Relaxed structures from a DFT study of Al on Ga's site at the threading edge (a-type) dislocation in GaN (P63mc)

They can include metastable forms and reference structures, such as a clean host or a free molecule. Learned potentials proposed many of the starting structures, and made any amorphous part.

The defect in the dipole's cell (AlGa339N340), relaxed in r2SCAN:
680
Lattice="27.1054 0 -0.0001 1.511 27.6512 -0.0001 0 0 10.3674" pbc="T T T"
Ga 16.189 1.613 -0.001
Ga 22.859 1.603 -0.001
Ga 12.821 1.768 0
Ga 26.247 1.753 0
Ga 2.555 1.934 0
Ga 9.428 1.945 0
Ga 4.121 4.734 0.001
Ga 7.867 4.752 0.002
Ga 17.974 9.811 0.002
Ga 21.073 9.776 0.001
Ga 14.911 9.948 0.001
Ga 24.165 9.851 0.002
Ga 27.194 10.046 0.001
Ga 11.896 10.132 0.001
Ga 19.518 12.549 0.002
Ga 22.579 12.566 0.002
Ga 16.497 12.699 0.002
Ga 25.588 12.766 0
Ga 13.502 12.899 0.002
Ga 1.444 13.058 -0.001
Ga 10.527 13.125 0.001
Ga 4.452 13.266 0
Ga 7.514 13.287 0
Ga 21.038 15.257 0.001
Ga 24.018 15.467 0
Ga 15.079 15.665 0.003
Ga 26.979 15.768 0.001
Ga 12.081 15.865 0.003
Ga 2.894 15.974 0.003
Ga 9.047 16.016 0.003
Ga 5.969 16.056 0.002
Ga 25.324 18.478 0.005
Ga 13.705 18.606 0.006
Ga 1.268 18.684 0.004
Ga 10.626 18.747 0.004
Ga 4.376 18.796 0.003
Ga 7.507 18.816 0.003
Ga 18.851 21.109 0
Ga 23.205 21.133 0
Ga 15.578 21.284 0
Ga 26.496 21.333 -0.001
Ga 12.341 21.447 0.001
Ga 2.652 21.488 0
Ga 9.118 21.541 0.001
Ga 5.891 21.557 0.001
Ga 21.03 23.698 0.005
Ga 17.528 23.894 0.004
Ga 24.543 23.914 0.005
Ga 14.146 24.075 0
Ga 27.946 24.1 0
Ga 4.196 24.242 0
Ga 10.81 24.226 0
Ga 7.506 24.283 0
Ga 19.345 26.492 -0.001
Ga 22.718 26.494 -0.001
Ga 15.942 26.66 0.002
Ga 26.138 26.665 0.002
Ga 2.441 26.841 0.001
Ga 12.555 26.837 0.001
Ga 5.834 26.992 -0.001
Ga 9.176 26.99 -0.001
N 17.977 9.819 1.947
N 21.077 9.782 1.946
N 24.17 9.859 1.945
N 14.906 9.959 1.949
N 11.878 10.147 1.947
N 27.211 10.054 1.944
N 3.035 10.377 1.925
N 8.943 10.419 1.926
N 5.988 10.651 1.901
N 19.525 12.565 1.938
N 22.573 12.583 1.937
N 16.504 12.71 1.944
N 25.581 12.776 1.94
N 13.509 12.918 1.946
N 1.435 13.068 1.938
N 10.533 13.138 1.94
N 4.438 13.294 1.931
N 7.526 13.316 1.931
N 21.036 15.294 1.921
N 18.047 15.436 1.923
N 24.022 15.473 1.931
N 15.083 15.687 1.947
N 26.973 15.784 1.941
N 12.088 15.882 1.945
N 2.885 15.991 1.941
N 9.058 16.033 1.942
N 5.97 16.07 1.941
N 19.571 18.108 1.9
N 22.486 18.127 1.911
N 16.695 18.439 1.933
N 25.363 18.498 1.94
N 13.686 18.622 1.948
N 1.284 18.696 1.944
N 4.382 18.802 1.947
N 7.51 18.822 1.948
N 10.624 18.758 1.948
N 18.588 21.153 1.93
N 23.463 21.174 1.93
N 26.577 21.341 1.949
N 19.521 1.532 1.964
N 16.192 1.588 1.965
N 22.856 1.575 1.965
N 12.819 1.746 1.965
N 26.249 1.726 1.964
N 2.559 1.909 1.967
N 9.423 1.924 1.968
N 5.995 2.086 1.974
N 17.881 4.28 1.96
N 21.164 4.265 1.96
N 24.472 4.335 1.961
N 14.586 4.373 1.962
N 0.73 4.494 1.964
N 11.243 4.536 1.965
N 4.168 4.706 1.972
N 7.818 4.726 1.974
N 19.524 7.011 1.954
N 22.733 7.032 1.954
N 16.322 7.077 1.955
N 25.955 7.144 1.955
N 13.121 7.215 1.957
N 2.092 7.36 1.953
N 9.893 7.413 1.954
N 5.212 7.796 1.952
N 6.78 7.807 1.953
N 15.493 21.298 1.951
N 12.317 21.447 1.953
N 2.677 21.483 1.953
N 9.114 21.537 1.954
N 5.898 21.551 1.954
N 21.03 23.638 1.981
N 17.514 23.884 1.969
N 24.556 23.899 1.969
N 14.138 24.061 1.962
N 27.954 24.08 1.961
N 4.197 24.223 1.961
N 10.809 24.21 1.961
N 7.507 24.268 1.961
N 19.35 26.461 1.97
N 22.713 26.461 1.97
N 15.941 26.636 1.966
N 26.139 26.636 1.966
N 2.442 26.813 1.964
N 12.555 26.813 1.965
N 5.831 26.966 1.967
N 9.18 26.967 1.967
Ga 19.914 19.931 2.492
Ga 22.14 19.95 2.496
Ga 17.85 0.674 2.591
Ga 21.191 0.672 2.591
Ga 14.472 0.826 2.593
Ga 24.584 0.823 2.593
Ga 0.887 0.999 2.594
Ga 11.086 1.003 2.594
Ga 4.308 1.17 2.591
Ga 7.681 1.172 2.591
Ga 16.217 3.438 2.592
Ga 19.52 3.381 2.592
Ga 22.83 3.423 2.592
Ga 12.882 3.588 2.592
Ga 26.185 3.565 2.592
Ga 2.482 3.75 2.597
Ga 9.499 3.768 2.597
Ga 5.995 3.966 2.597
Ga 17.908 6.124 2.593
Ga 21.134 6.108 2.592
Ga 14.686 6.218 2.592
Ga 24.373 6.177 2.592
Ga 0.529 6.332 2.591
Ga 11.45 6.378 2.592
Ga 3.818 6.531 2.592
Ga 8.175 6.553 2.594
Ga 16.401 8.919 2.596
Ga 19.519 8.85 2.595
Ga 22.649 8.87 2.595
Ga 25.757 8.981 2.596
Ga 13.324 9.059 2.596
Ga 1.7 9.187 2.597
Ga 10.292 9.247 2.597
Ga 4.611 9.553 2.59
Ga 7.378 9.57 2.59
Ga 21.056 11.611 2.594
Ga 17.979 11.651 2.595
Ga 24.131 11.691 2.594
Ga 14.946 11.802 2.595
Ga 27.152 11.896 2.593
Ga 11.946 11.999 2.594
Ga 3.007 12.198 2.592
Ga 8.973 12.241 2.593
Ga 5.988 12.407 2.592
Ga 19.508 14.382 2.591
Ga 22.574 14.399 2.591
Ga 16.502 14.544 2.593
Ga 25.582 14.607 2.591
Ga 13.524 14.766 2.593
Ga 1.437 14.899 2.592
Ga 10.53 14.97 2.594
Ga 4.446 15.099 2.595
Ga 7.507 15.12 2.595
Ga 21.033 17.091 2.574
Ga 18.058 17.249 2.586
Ga 24.012 17.289 2.587
Ga 15.134 17.534 2.592
Ga 26.936 17.619 2.593
Ga 12.117 17.719 2.594
Ga 2.86 17.814 2.594
Ga 5.952 17.891 2.594
Ga 9.053 17.856 2.594
Ga 16.983 20.259 2.587
Ga 25.079 20.313 2.588
Ga 13.86 20.453 2.588
Ga 28.22 20.519 2.588
Ga 4.306 20.629 2.59
Ga 10.693 20.588 2.59
Ga 7.504 20.65 2.591
Ga 19.159 22.91 2.593
Ga 22.904 22.93 2.592
Ga 15.764 23.118 2.586
Ga 26.315 23.156 2.586
Ga 2.561 23.311 2.588
Ga 12.435 23.278 2.588
Ga 5.864 23.384 2.59
Ga 9.145 23.371 2.59
Ga 21.031 25.544 2.589
Ga 17.6 25.718 2.591
Ga 24.471 25.731 2.591
Ga 14.207 25.895 2.591
Ga 27.884 25.911 2.591
Ga 4.167 26.062 2.591
Ga 7.506 26.111 2.591
Ga 10.838 26.051 2.591
N 17.912 6.128 4.546
N 21.127 6.114 4.546
N 14.71 6.217 4.545
N 24.348 6.182 4.545
N 0.447 6.323 4.541
N 11.535 6.365 4.542
N 3.562 6.489 4.522
N 8.438 6.51 4.523
N 19.516 8.845 4.539
N 16.403 8.908 4.539
N 22.642 8.864 4.538
N 13.342 9.044 4.539
N 25.741 8.969 4.536
N 1.662 9.166 4.532
N 10.334 9.223 4.534
N 4.539 9.538 4.502
N 7.454 9.555 4.503
N 17.968 11.634 4.534
N 21.055 11.597 4.533
N 24.14 11.674 4.532
N 14.94 11.786 4.537
N 27.158 11.881 4.533
N 11.943 11.979 4.537
N 3.004 12.192 4.524
N 8.979 12.235 4.526
N 5.989 12.371 4.513
N 19.495 14.354 4.525
N 22.588 14.37 4.521
N 16.498 14.533 4.534
N 25.59 14.597 4.529
N 13.518 14.747 4.538
N 1.444 14.889 4.532
N 10.523 14.958 4.535
N 4.453 15.083 4.529
N 7.5 15.104 4.53
N 21.036 17.015 4.492
N 18.086 17.248 4.512
N 23.99 17.287 4.516
N 15.152 17.52 4.54
N 26.92 17.611 4.535
N 12.122 17.708 4.541
N 2.855 17.806 4.537
N 9.05 17.848 4.539
N 5.949 17.885 4.538
N 20.245 19.854 4.546
N 21.814 19.867 4.543
N 17.133 20.246 4.547
N 24.932 20.304 4.544
N 13.906 20.451 4.548
N 28.176 20.52 4.547
N 4.292 20.634 4.546
N 10.704 20.589 4.547
N 7.502 20.655 4.546
N 17.846 0.697 4.559
N 21.195 0.698 4.558
N 14.472 0.85 4.557
N 24.584 0.851 4.556
N 0.886 1.028 4.558
N 11.086 1.027 4.558
N 4.312 1.203 4.562
N 7.676 1.203 4.562
N 19.519 3.397 4.553
N 22.828 3.442 4.553
N 16.217 3.454 4.553
N 12.889 3.602 4.554
N 26.176 3.584 4.553
N 2.47 3.765 4.561
N 9.513 3.779 4.561
N 5.996 4.025 4.574
N 19.208 22.936 4.565
N 22.858 22.957 4.564
N 15.785 23.127 4.557
N 26.295 23.17 4.555
N 2.553 23.33 4.553
N 12.441 23.292 4.554
N 5.862 23.4 4.552
N 9.145 23.385 4.552
N 21.031 25.577 4.566
N 17.604 25.738 4.56
N 24.466 25.755 4.559
N 14.209 25.917 4.557
N 27.881 25.939 4.556
N 4.169 26.09 4.557
N 7.505 26.133 4.556
N 10.834 26.076 4.557
Ga 4.885 7.714 5.087
Ga 7.111 7.73 5.088
Ga 16.189 1.613 5.183
Ga 19.52 1.554 5.182
Ga 22.859 1.603 5.183
Ga 12.821 1.768 5.183
Ga 26.247 1.753 5.183
Ga 2.555 1.934 5.183
Ga 9.428 1.945 5.183
Ga 5.995 2.12 5.181
Ga 17.881 4.294 5.182
Ga 21.162 4.281 5.182
Ga 14.592 4.386 5.18
Ga 24.465 4.354 5.18
Ga 0.71 4.508 5.178
Ga 11.264 4.545 5.178
Ga 4.121 4.734 5.185
Ga 7.867 4.752 5.185
Ga 19.522 7.016 5.182
Ga 22.719 7.037 5.182
Ga 16.334 7.078 5.182
Ga 25.91 7.146 5.18
Ga 13.167 7.212 5.18
Ga 1.946 7.352 5.18
Ga 10.043 7.401 5.181
Ga 17.974 9.811 5.186
Ga 21.073 9.776 5.185
Ga 14.912 9.948 5.185
Ga 24.165 9.852 5.186
Ga 27.194 10.045 5.185
Ga 11.896 10.133 5.185
Ga 3.012 10.375 5.18
Ga 8.969 10.416 5.18
Ga 5.99 10.575 5.168
Ga 19.518 12.549 5.186
Ga 22.579 12.567 5.186
Ga 16.498 12.7 5.185
Ga 25.588 12.766 5.184
Ga 13.502 12.899 5.185
Ga 1.444 13.058 5.183
Ga 10.527 13.125 5.185
Ga 4.452 13.266 5.183
Ga 7.514 13.287 5.184
Ga 21.038 15.258 5.182
Ga 18.054 15.433 5.196
Ga 24.018 15.467 5.184
Ga 15.08 15.667 5.185
Ga 26.979 15.768 5.184
Ga 12.082 15.865 5.188
Ga 2.894 15.974 5.186
Ga 9.047 16.016 5.187
Ga 5.969 16.056 5.186
Ga 19.648 18.092 5.19
Ga 22.414 18.11 5.181
Ga 16.739 18.414 5.198
Ga 25.324 18.478 5.189
Ga 13.705 18.606 5.188
Ga 1.268 18.684 5.188
Ga 10.626 18.747 5.188
Ga 4.376 18.796 5.187
Ga 7.507 18.816 5.187
Ga 18.851 21.109 5.184
Ga 23.206 21.133 5.184
Ga 15.578 21.284 5.183
Ga 26.496 21.333 5.183
Ga 12.341 21.447 5.184
Ga 2.652 21.488 5.184
Ga 9.118 21.541 5.185
Ga 5.891 21.557 5.184
Ga 21.031 23.698 5.189
Ga 17.528 23.894 5.188
Ga 24.543 23.914 5.188
Ga 14.146 24.075 5.184
Ga 27.946 24.1 5.184
Ga 4.196 24.242 5.183
Ga 10.81 24.226 5.184
Ga 7.506 24.283 5.184
Ga 19.346 26.492 5.183
Ga 22.718 26.494 5.183
Ga 15.942 26.66 5.185
Ga 26.138 26.665 5.185
Ga 2.441 26.841 5.184
Ga 12.555 26.837 5.184
Ga 5.834 26.992 5.183
Ga 9.176 26.99 5.183
N 19.52 1.532 7.148
N 16.192 1.588 7.149
N 22.856 1.575 7.149
N 12.819 1.746 7.149
N 26.249 1.726 7.148
N 17.881 4.28 7.144
N 21.164 4.266 7.143
N 24.472 4.336 7.144
N 14.586 4.373 7.145
N 0.73 4.494 7.147
N 11.243 4.536 7.149
N 19.523 7.012 7.138
N 22.732 7.033 7.138
N 16.323 7.077 7.139
N 25.955 7.144 7.138
N 13.121 7.216 7.14
N 2.092 7.36 7.137
N 9.893 7.414 7.138
N 5.212 7.796 7.136
N 6.78 7.807 7.137
N 17.977 9.821 7.131
N 21.076 9.784 7.13
N 24.17 9.859 7.129
N 14.908 9.961 7.133
N 11.878 10.147 7.13
N 27.211 10.054 7.127
N 3.035 10.377 7.108
N 8.943 10.419 7.109
N 5.988 10.651 7.085
N 19.523 12.571 7.121
N 22.573 12.582 7.12
N 16.507 12.718 7.127
N 25.581 12.776 7.123
N 13.509 12.918 7.13
N 1.435 13.068 7.122
N 10.533 13.138 7.124
N 4.438 13.294 7.114
N 7.526 13.316 7.115
N 21.037 15.292 7.102
N 18.048 15.485 7.136
N 24.021 15.472 7.116
N 15.081 15.685 7.128
N 26.973 15.784 7.125
N 12.088 15.882 7.129
N 2.885 15.991 7.124
N 9.058 16.033 7.126
N 5.97 16.07 7.125
N 19.545 18.089 7.106
N 22.48 18.123 7.093
N 16.728 18.409 7.141
N 25.36 18.497 7.124
N 13.694 18.62 7.131
N 1.283 18.696 7.128
N 4.382 18.802 7.13
N 7.511 18.821 7.131
N 10.627 18.757 7.132
N 18.588 21.148 7.113
N 23.46 21.173 7.114
N 15.496 21.292 7.134
N 26.576 21.341 7.133
N 12.318 21.446 7.137
N 2.676 21.483 7.136
N 9.115 21.537 7.138
N 5.898 21.551 7.138
N 14.14 24.058 7.146
N 27.954 24.08 7.145
N 4.197 24.222 7.145
N 10.81 24.209 7.145
N 7.507 24.268 7.145
N 15.941 26.636 7.15
N 26.139 26.636 7.149
N 2.442 26.813 7.148
N 12.556 26.813 7.148
N 2.559 1.909 7.151
N 9.423 1.924 7.152
N 5.995 2.086 7.158
N 4.168 4.706 7.156
N 7.819 4.726 7.157
N 21.03 23.637 7.165
N 17.515 23.882 7.153
N 24.555 23.899 7.152
N 19.35 26.46 7.154
N 22.713 26.461 7.154
N 5.831 26.966 7.15
N 9.181 26.967 7.151
Ga 19.91 19.921 7.676
Ga 22.137 19.948 7.676
Ga 17.85 0.673 7.775
Ga 21.191 0.672 7.775
Ga 14.472 0.826 7.776
Ga 24.584 0.823 7.776
Ga 0.887 0.999 7.777
Ga 11.086 1.002 7.777
Ga 4.308 1.17 7.775
Ga 7.681 1.171 7.775
Ga 16.217 3.438 7.775
Ga 19.52 3.381 7.775
Ga 22.83 3.423 7.775
Ga 12.882 3.588 7.776
Ga 26.185 3.565 7.776
Ga 2.482 3.75 7.78
Ga 9.5 3.768 7.78
Ga 5.995 3.966 7.781
Ga 17.908 6.125 7.776
Ga 21.134 6.109 7.776
Ga 14.686 6.218 7.776
Ga 24.373 6.177 7.775
Ga 0.528 6.332 7.775
Ga 11.45 6.378 7.775
Ga 3.818 6.531 7.776
Ga 8.175 6.553 7.778
Ga 16.402 8.92 7.78
Ga 19.519 8.851 7.779
Ga 22.648 8.871 7.778
Ga 25.757 8.981 7.78
Ga 13.325 9.061 7.78
Ga 1.7 9.187 7.781
Ga 10.292 9.247 7.781
Ga 4.611 9.553 7.774
Ga 7.378 9.57 7.774
Ga 21.054 11.614 7.777
Ga 17.979 11.654 7.779
Ga 24.131 11.691 7.778
Ga 14.949 11.806 7.779
Ga 27.152 11.896 7.776
Ga 11.947 11.999 7.777
Ga 3.007 12.198 7.776
Ga 8.973 12.241 7.777
Ga 5.988 12.407 7.776
Ga 19.504 14.391 7.773
Ga 22.573 14.398 7.775
Ga 16.507 14.553 7.776
Ga 25.581 14.607 7.775
Ga 13.525 14.766 7.777
Ga 1.437 14.899 7.776
Ga 10.53 14.97 7.777
Ga 4.446 15.099 7.778
Ga 7.507 15.12 7.779
Ga 21.029 17.087 7.759
Al 18.068 17.263 7.763
Ga 24.009 17.289 7.771
Ga 15.139 17.529 7.778
Ga 26.934 17.619 7.776
Ga 12.121 17.719 7.777
Ga 2.86 17.814 7.778
Ga 5.952 17.891 7.777
Ga 9.055 17.856 7.778
Ga 16.985 20.25 7.77
Ga 25.078 20.312 7.772
Ga 13.861 20.452 7.772
Ga 28.22 20.519 7.772
Ga 4.306 20.629 7.774
Ga 10.693 20.588 7.774
Ga 7.504 20.65 7.775
Ga 19.159 22.907 7.776
Ga 22.904 22.93 7.776
Ga 15.766 23.114 7.77
Ga 26.315 23.156 7.77
Ga 2.56 23.311 7.772
Ga 12.435 23.277 7.772
Ga 5.864 23.384 7.774
Ga 9.145 23.371 7.774
Ga 21.03 25.543 7.772
Ga 17.6 25.716 7.775
Ga 24.471 25.73 7.775
Ga 14.208 25.893 7.775
Ga 27.884 25.911 7.775
Ga 4.167 26.062 7.775
Ga 7.506 26.11 7.774
Ga 10.838 26.051 7.775
N 18.084 17.248 9.643
N 17.846 0.697 9.742
N 21.195 0.698 9.742
N 14.472 0.85 9.74
N 24.584 0.851 9.74
N 0.886 1.028 9.741
N 11.086 1.027 9.742
N 4.312 1.203 9.746
N 7.676 1.203 9.746
N 19.519 3.397 9.737
N 22.828 3.442 9.736
N 16.217 3.454 9.737
N 12.889 3.602 9.738
N 26.176 3.584 9.737
N 2.47 3.765 9.745
N 9.513 3.779 9.745
N 17.912 6.128 9.73
N 21.127 6.114 9.729
N 14.71 6.217 9.729
N 24.348 6.182 9.728
N 0.447 6.323 9.725
N 11.535 6.365 9.726
N 3.562 6.489 9.706
N 8.438 6.51 9.707
N 19.515 8.844 9.723
N 16.403 8.908 9.723
N 22.643 8.864 9.722
N 13.342 9.043 9.722
N 25.741 8.969 9.72
N 1.662 9.167 9.716
N 10.333 9.223 9.718
N 4.539 9.538 9.686
N 7.454 9.555 9.687
N 17.968 11.634 9.718
N 21.055 11.597 9.716
N 24.14 11.674 9.716
N 14.94 11.786 9.72
N 27.158 11.881 9.717
N 11.943 11.978 9.721
N 3.004 12.192 9.708
N 8.979 12.235 9.709
N 5.989 12.371 9.697
N 19.498 14.352 9.704
N 22.588 14.37 9.706
N 16.493 14.53 9.715
N 25.59 14.597 9.713
N 13.517 14.747 9.722
N 1.444 14.889 9.715
N 10.523 14.958 9.719
N 4.453 15.083 9.713
N 7.5 15.104 9.714
N 21.039 17.012 9.677
N 23.989 17.289 9.7
N 15.148 17.516 9.723
N 26.919 17.611 9.719
N 12.122 17.709 9.724
N 2.855 17.806 9.721
N 9.05 17.848 9.723
N 5.949 17.885 9.722
N 20.243 19.856 9.725
N 21.812 19.868 9.725
N 17.134 20.25 9.728
N 24.932 20.304 9.728
N 13.906 20.45 9.733
N 28.175 20.52 9.73
N 4.292 20.634 9.73
N 10.704 20.589 9.731
N 7.502 20.655 9.73
N 19.208 22.936 9.748
N 22.858 22.957 9.748
N 15.785 23.127 9.74
N 26.295 23.17 9.739
N 2.553 23.33 9.736
N 12.441 23.292 9.737
N 5.862 23.4 9.735
N 9.145 23.385 9.736
N 21.031 25.577 9.749
N 17.604 25.738 9.743
N 24.466 25.755 9.743
N 14.209 25.917 9.74
N 27.881 25.939 9.74
N 4.169 26.09 9.74
N 7.505 26.133 9.739
N 10.834 26.076 9.741
N 5.996 4.025 9.757
Ga 4.885 7.714 10.27
Ga 7.111 7.73 10.272
Ga 19.52 1.554 10.366
Ga 5.995 2.12 10.364
Ga 17.881 4.294 10.365
Ga 21.162 4.281 10.365
Ga 14.592 4.386 10.364
Ga 24.465 4.354 10.364
Ga 0.71 4.508 10.362
Ga 11.264 4.545 10.362
Ga 19.522 7.016 10.366
Ga 22.719 7.037 10.365
Ga 16.334 7.078 10.365
Ga 25.91 7.146 10.363
Ga 13.167 7.212 10.363
Ga 1.946 7.352 10.364
Ga 10.043 7.401 10.364
Ga 3.012 10.375 10.363
Ga 8.969 10.416 10.364
Ga 5.99 10.575 10.352
Ga 18.053 15.435 10.356
Ga 19.641 18.09 10.353
Ga 22.413 18.112 10.366
Ga 16.742 18.411 10.362
